Relaxed point defects in AuScCu4 (F-43m)

Each is one defect in a periodic cell, named by the atoms that it adds and removes. Nearby atoms may have rearranged, and its site needn't be the most stable one. Unless it was free, the lattice is the bulk crystal's, which may come from another functional.

One interstitial He atom (Au4Cu16HeSc4), relaxed in r2SCAN with the lattice free:
25
Lattice="-0.0245 0.0311 -6.9641 6.9707 0.007 -6.94 0 -6.933 -6.933" pbc="T T T"
Cu 6.147 -6.032 -18.206
Sc 4.932 -5.05 -15.757
He 6.583 -5.616 -15.19
Cu 2.607 -6.051 -14.755
Cu 6.147 -2.601 -14.775
Au 3.553 -3.385 -13.888
Cu 4.46 -6.054 -13.042
Cu 6.173 -4.317 -12.998
Sc 1.811 -5.18 -12.181
Sc 5.225 -1.74 -12.134
Cu 4.393 -4.322 -11.331
Cu 2.686 -2.555 -11.318
Au 3.553 0.014 -10.489
Au 0.008 -3.466 -10.407
Cu 1.086 -6.065 -9.697
Cu 2.606 -4.256 -9.617
Cu 4.393 -2.542 -9.552
Cu 6.173 -0.876 -9.557
Sc 1.811 -1.693 -8.694
Cu 1.086 -4.177 -7.809
Cu 4.46 -0.832 -7.82
Au 0.085 -0.239 -6.702
Cu 2.676 -0.846 -6.095
Cu 0.951 -2.65 -6.014
Cu 0.951 -0.927 -4.291
